Relaxed structures from a DFT study of CH3C(CH)NH2 adsorbed on Si-terminated CoSi2(111)

They can include metastable forms and reference structures, such as a clean host or a free molecule. Learned potentials proposed many of the starting structures, and made any amorphous part.

A slab (C3Co36H6NSi72), relaxed in rev-vdW-DF2 with the first 54 atoms held:
118
Lattice="11.3475 0 0 -5.6737 9.8272 0 0 0 27.5" pbc="T T F"
Si 0 2.184 6
Si 3.783 2.184 6
Si 7.565 2.184 6
Si -1.891 5.46 6
Si 1.891 5.46 6
Si 5.674 5.46 6
Si -3.782 8.735 6
Si 0 8.735 6
Si 3.783 8.735 6
Co 1.891 1.092 6.772
Co 5.674 1.092 6.772
Co 9.456 1.092 6.772
Co 0 4.368 6.772
Co 3.783 4.368 6.772
Co 7.565 4.368 6.772
Co -1.891 7.643 6.772
Co 1.891 7.643 6.772
Co 5.674 7.643 6.772
Si 0 0 7.544
Si 3.783 0 7.544
Si 7.565 0 7.544
Si -1.891 3.276 7.544
Si 1.891 3.276 7.544
Si 5.674 3.276 7.544
Si -3.783 6.552 7.544
Si 0 6.552 7.544
Si 3.783 6.552 7.544
Si 1.891 1.092 9.088
Si 5.674 1.092 9.088
Si 9.456 1.092 9.088
Si 0 4.368 9.088
Si 3.783 4.368 9.088
Si 7.565 4.368 9.088
Si -1.891 7.643 9.088
Si 1.891 7.643 9.088
Si 5.674 7.643 9.088
Co 0 0 9.861
Co 3.783 0 9.861
Co 7.565 0 9.861
Co -1.891 3.276 9.861
Co 1.891 3.276 9.861
Co 5.674 3.276 9.861
Co -3.783 6.552 9.861
Co 0 6.552 9.861
Co 3.783 6.552 9.861
Si 0 2.184 10.633
Si 3.783 2.184 10.633
Si 7.565 2.184 10.633
Si -1.891 5.46 10.633
Si 1.891 5.46 10.633
Si 5.674 5.46 10.633
Si -3.782 8.735 10.633
Si 0 8.735 10.633
Si 3.783 8.735 10.633
Si 1.933 3.254 12.193
Si 5.7 3.255 12.193
Si 9.467 3.252 12.192
Si -3.75 6.532 12.188
Si 3.814 6.534 12.188
Si 0.032 6.55 12.196
Si -5.64 9.809 12.186
Si -1.856 9.812 12.184
Si 1.916 9.811 12.195
Co 0.02 2.171 12.92
Co -1.863 5.441 12.928
Co 1.923 5.444 12.935
Co 5.701 5.444 12.932
Co -3.748 8.716 12.935
Co 3.813 8.721 12.929
Co 3.824 2.16 12.961
Co 7.571 2.161 12.956
Co 0.026 8.739 12.971
Si 1.91 1.078 13.679
Si 9.474 1.079 13.705
Si 3.809 4.35 13.713
Si 0.023 4.355 13.696
Si 7.586 4.355 13.712
Si -1.867 7.63 13.711
Si 1.914 7.633 13.708
Si 5.693 7.628 13.699
Si 5.695 1.081 13.797
Si 0.017 2.171 15.228
Si 1.924 5.444 15.248
Si -1.868 5.458 15.236
Si 5.699 5.457 15.238
Si -3.796 8.699 15.235
Si 3.814 8.719 15.235
Si 3.806 2.142 15.271
Si 7.571 2.168 15.272
Si 0.002 8.752 15.294
Co 1.892 1.065 15.962
Co 9.481 1.093 16.009
Co 0.019 4.349 15.998
Co 3.804 4.342 16.019
Co 7.606 4.363 16.019
Co -1.88 7.644 16.017
Co 1.907 7.633 16.006
Co 5.68 7.621 16.011
Co 5.71 1.101 16.202
Si 0.011 6.517 16.633
Si -1.86 3.272 16.687
Si 1.895 3.256 16.657
Si 5.714 3.357 16.665
Si -3.77 6.545 16.691
Si 3.788 6.534 16.699
Si -5.666 9.813 16.676
Si 1.981 9.797 16.65
Si -1.987 9.778 16.771
C 4.666 0.83 18.082
H 4.284 1.824 18.352
H -0.42 8.167 18.589
C 5.578 0.311 19.028
N 0.079 8.825 19.2
H 6.294 2.255 19.607
H 0.894 8.467 19.691
C 6.343 1.214 19.95
H 7.402 0.915 20.001
H 5.926 1.15 20.968

A slab (C3Co36H6NSi72), relaxed in rev-vdW-DF2 with the first 54 atoms held:
118
Lattice="11.3475 0 0 -5.6737 9.8272 0 0 0 27.5" pbc="T T F"
Si 0 2.184 6
Si 3.783 2.184 6
Si 7.565 2.184 6
Si -1.891 5.46 6
Si 1.891 5.46 6
Si 5.674 5.46 6
Si -3.782 8.735 6
Si 0 8.735 6
Si 3.783 8.735 6
Co 1.891 1.092 6.772
Co 5.674 1.092 6.772
Co 9.456 1.092 6.772
Co 0 4.368 6.772
Co 3.783 4.368 6.772
Co 7.565 4.368 6.772
Co -1.891 7.643 6.772
Co 1.891 7.643 6.772
Co 5.674 7.643 6.772
Si 0 0 7.544
Si 3.783 0 7.544
Si 7.565 0 7.544
Si -1.891 3.276 7.544
Si 1.891 3.276 7.544
Si 5.674 3.276 7.544
Si -3.783 6.552 7.544
Si 0 6.552 7.544
Si 3.783 6.552 7.544
Si 1.891 1.092 9.088
Si 5.674 1.092 9.088
Si 9.456 1.092 9.088
Si 0 4.368 9.088
Si 3.783 4.368 9.088
Si 7.565 4.368 9.088
Si -1.891 7.643 9.088
Si 1.891 7.643 9.088
Si 5.674 7.643 9.088
Co 0 0 9.861
Co 3.783 0 9.861
Co 7.565 0 9.861
Co -1.891 3.276 9.861
Co 1.891 3.276 9.861
Co 5.674 3.276 9.861
Co -3.783 6.552 9.861
Co 0 6.552 9.861
Co 3.783 6.552 9.861
Si 0 2.184 10.633
Si 3.783 2.184 10.633
Si 7.565 2.184 10.633
Si -1.891 5.46 10.633
Si 1.891 5.46 10.633
Si 5.674 5.46 10.633
Si -3.782 8.735 10.633
Si 0 8.735 10.633
Si 3.783 8.735 10.633
Si 1.924 3.243 12.193
Si 5.698 3.255 12.194
Si 9.466 3.251 12.195
Si -3.748 6.535 12.187
Si 3.806 6.537 12.184
Si 0.026 6.562 12.194
Si -5.639 9.815 12.186
Si -1.858 9.814 12.185
Si 1.914 9.822 12.187
Co 0.015 2.166 12.928
Co -1.86 5.445 12.932
Co 1.912 5.433 12.921
Co 5.697 5.452 12.922
Co -3.747 8.718 12.935
Co 3.813 8.729 12.922
Co 3.819 2.158 12.961
Co 7.568 2.165 12.966
Co 0.023 8.758 12.993
Si 1.907 1.075 13.7
Si 9.466 1.076 13.721
Si 0.018 4.346 13.701
Si 3.804 4.349 13.697
Si 7.585 4.363 13.702
Si -1.867 7.632 13.711
Si 1.915 7.631 13.654
Si 5.695 7.635 13.692
Si 5.692 1.095 13.819
Si 0.005 2.146 15.241
Si 1.9 5.415 15.227
Si -1.859 5.465 15.246
Si 5.692 5.474 15.216
Si -3.794 8.698 15.236
Si 3.825 8.703 15.225
Si 3.791 2.136 15.274
Si 7.58 2.185 15.285
Si 0.006 8.78 15.32
Co 1.912 7.599 15.915
Co 1.895 1.047 15.993
Co 9.451 1.061 16.036
Co 0.009 4.328 16.007
Co 3.782 4.345 15.996
Co 7.608 4.38 16.005
Co -1.871 7.648 16.016
Co 5.684 7.623 16.01
Co 5.714 1.178 16.259
Si 5.696 3.428 16.617
Si 0.02 6.515 16.639
Si 1.893 3.244 16.67
Si -1.874 3.256 16.686
Si 3.779 6.529 16.66
Si -3.767 6.552 16.687
Si 1.959 9.738 16.661
Si 5.674 9.808 16.696
Si -1.966 9.756 16.816
C 4.695 0.898 18.058
C 6.046 0.885 18.44
H 4.156 1.796 18.394
H 0.595 8.62 18.397
N 1.175 9.474 18.45
H 7.696 2.158 19.026
C 6.664 1.921 19.335
H 6.086 2.854 19.323
H 1.802 9.408 19.261
H 6.695 1.544 20.374

A slab (C3Co36H6NSi72), relaxed in rev-vdW-DF2 with the first 54 atoms held:
118
Lattice="11.3475 0 0 -5.6737 9.8272 0 0 0 27.5" pbc="T T F"
Si 0 2.184 6
Si 3.783 2.184 6
Si 7.565 2.184 6
Si -1.891 5.46 6
Si 1.891 5.46 6
Si 5.674 5.46 6
Si -3.782 8.735 6
Si 0 8.735 6
Si 3.783 8.735 6
Co 1.891 1.092 6.772
Co 5.674 1.092 6.772
Co 9.456 1.092 6.772
Co 0 4.368 6.772
Co 3.783 4.368 6.772
Co 7.565 4.368 6.772
Co -1.891 7.643 6.772
Co 1.891 7.643 6.772
Co 5.674 7.643 6.772
Si 0 0 7.544
Si 3.783 0 7.544
Si 7.565 0 7.544
Si -1.891 3.276 7.544
Si 1.891 3.276 7.544
Si 5.674 3.276 7.544
Si -3.783 6.552 7.544
Si 0 6.552 7.544
Si 3.783 6.552 7.544
Si 1.891 1.092 9.088
Si 5.674 1.092 9.088
Si 9.456 1.092 9.088
Si 0 4.368 9.088
Si 3.783 4.368 9.088
Si 7.565 4.368 9.088
Si -1.891 7.643 9.088
Si 1.891 7.643 9.088
Si 5.674 7.643 9.088
Co 0 0 9.861
Co 3.783 0 9.861
Co 7.565 0 9.861
Co -1.891 3.276 9.861
Co 1.891 3.276 9.861
Co 5.674 3.276 9.861
Co -3.783 6.552 9.861
Co 0 6.552 9.861
Co 3.783 6.552 9.861
Si 0 2.184 10.633
Si 3.783 2.184 10.633
Si 7.565 2.184 10.633
Si -1.891 5.46 10.633
Si 1.891 5.46 10.633
Si 5.674 5.46 10.633
Si -3.782 8.735 10.633
Si 0 8.735 10.633
Si 3.783 8.735 10.633
Si 5.716 3.246 12.192
Si -1.86 3.254 12.195
Si 1.907 3.253 12.196
Si -3.755 6.537 12.186
Si 0.03 6.536 12.187
Si 3.812 6.549 12.193
Si -5.648 9.817 12.182
Si -1.862 9.815 12.188
Si 1.925 9.811 12.192
Co 3.811 2.17 12.93
Co -1.865 5.447 12.929
Co 1.918 5.448 12.935
Co 5.702 5.435 12.921
Co -3.757 8.727 12.932
Co 0.027 8.721 12.93
Co 0.012 2.159 12.972
Co 7.607 2.156 12.957
Co 3.81 8.74 12.96
Si 1.913 1.079 13.712
Si 5.697 1.078 13.711
Si 0.02 4.354 13.709
Si 3.804 4.356 13.698
Si 7.59 4.352 13.705
Si -1.865 7.63 13.698
Si 1.916 7.637 13.71
Si 5.698 7.628 13.681
Si 9.477 1.08 13.798
Si 3.793 2.169 15.238
Si 5.697 5.445 15.228
Si -1.872 5.46 15.236
Si 1.91 5.46 15.248
Si -3.724 8.709 15.233
Si 0.01 8.723 15.236
Si 0.004 2.143 15.295
Si 7.599 2.162 15.272
Si 3.827 8.745 15.271
Co 1.903 1.069 16.019
Co 5.679 1.097 16.018
Co 0.02 4.355 16.009
Co 3.808 4.361 16
Co 7.571 4.357 16.01
Co -1.857 7.629 16.01
Co 1.922 7.643 16.015
Co 5.713 7.626 15.964
Co 9.451 1.089 16.205
Si 1.929 3.279 16.635
Si -1.893 3.346 16.655
Si 5.674 3.281 16.689
Si -3.762 6.543 16.675
Si 0.026 6.543 16.696
Si 3.812 6.542 16.654
Si -1.878 9.818 16.691
Si 1.817 9.794 16.665
Si -5.569 9.74 16.775
C 10.202 0.33 18.084
H 3.855 9.335 18.359
H 0.738 2.058 18.593
C 10.203 1.385 19.024
N -0.083 2.177 19.199
H 8.145 1.093 19.575
H -0.17 3.067 19.684
C 9.038 1.614 19.941
H 8.805 2.687 20.021
H 9.28 1.245 20.951

A slab (C3Co36H6NSi72), relaxed in rev-vdW-DF2 with the first 54 atoms held:
118
Lattice="11.3475 0 0 -5.6737 9.8272 0 0 0 27.5" pbc="T T F"
Si 0 2.184 6
Si 3.783 2.184 6
Si 7.565 2.184 6
Si -1.891 5.46 6
Si 1.891 5.46 6
Si 5.674 5.46 6
Si -3.782 8.735 6
Si 0 8.735 6
Si 3.783 8.735 6
Co 1.891 1.092 6.772
Co 5.674 1.092 6.772
Co 9.456 1.092 6.772
Co 0 4.368 6.772
Co 3.783 4.368 6.772
Co 7.565 4.368 6.772
Co -1.891 7.643 6.772
Co 1.891 7.643 6.772
Co 5.674 7.643 6.772
Si 0 0 7.544
Si 3.783 0 7.544
Si 7.565 0 7.544
Si -1.891 3.276 7.544
Si 1.891 3.276 7.544
Si 5.674 3.276 7.544
Si -3.783 6.552 7.544
Si 0 6.552 7.544
Si 3.783 6.552 7.544
Si 1.891 1.092 9.088
Si 5.674 1.092 9.088
Si 9.456 1.092 9.088
Si 0 4.368 9.088
Si 3.783 4.368 9.088
Si 7.565 4.368 9.088
Si -1.891 7.643 9.088
Si 1.891 7.643 9.088
Si 5.674 7.643 9.088
Co 0 0 9.861
Co 3.783 0 9.861
Co 7.565 0 9.861
Co -1.891 3.276 9.861
Co 1.891 3.276 9.861
Co 5.674 3.276 9.861
Co -3.783 6.552 9.861
Co 0 6.552 9.861
Co 3.783 6.552 9.861
Si 0 2.184 10.633
Si 3.783 2.184 10.633
Si 7.565 2.184 10.633
Si -1.891 5.46 10.633
Si 1.891 5.46 10.633
Si 5.674 5.46 10.633
Si -3.782 8.735 10.633
Si 0 8.735 10.633
Si 3.783 8.735 10.633
Si -1.859 3.256 12.193
Si 1.914 3.253 12.192
Si 5.708 3.255 12.195
Si -3.752 6.533 12.192
Si 0.034 6.534 12.188
Si 3.812 6.538 12.195
Si -5.643 9.812 12.193
Si -1.858 9.811 12.188
Si 1.928 9.814 12.189
Co 0.022 2.164 12.943
Co 3.805 2.168 12.933
Co -1.86 5.445 12.932
Co 1.918 5.437 12.933
Co 5.701 5.442 12.942
Co -3.75 8.72 12.931
Co 0.032 8.72 12.935
Co 3.816 8.726 12.947
Co 7.601 2.17 12.95
Si 1.912 1.077 13.718
Si 5.699 1.078 13.693
Si 0.021 4.352 13.72
Si 3.803 4.353 13.714
Si 7.591 4.356 13.715
Si -1.867 7.63 13.704
Si 1.917 7.631 13.695
Si 5.699 7.632 13.713
Si 9.477 1.076 13.752
Si 3.792 2.17 15.247
Si 1.906 5.438 15.246
Si -1.871 5.464 15.237
Si -3.746 8.712 15.235
Si 0.02 2.171 15.251
Si 7.596 2.165 15.27
Si 5.695 5.445 15.259
Si 0.005 8.713 15.253
Si 3.805 8.734 15.267
Co 1.899 1.078 16.03
Co 5.686 1.08 15.983
Co 0.012 4.346 16.033
Co 3.8 4.354 16.021
Co 7.584 4.352 16.025
Co -1.877 7.628 16.014
Co 1.907 7.627 15.986
Co 5.689 7.631 16.021
Co 9.489 1.087 16.127
Si -1.888 3.322 16.678
Si 1.911 3.27 16.694
Si 5.678 3.255 16.687
Si -3.772 6.542 16.697
Si 0.019 6.545 16.695
Si 3.782 6.54 16.682
Si -5.613 9.777 16.672
Si -1.874 9.82 16.694
Si 1.881 9.803 16.658
C 9.752 1.264 18.085
H -0.712 1.767 18.516
N 7.697 0.087 18.623
H 6.846 0.562 18.964
C 8.92 0.79 19.047
H 1.992 8.95 18.992
C 9.094 0.897 20.527
H 10.022 1.43 20.764
H 8.256 1.442 20.997
H 3.464 9.729 21.005
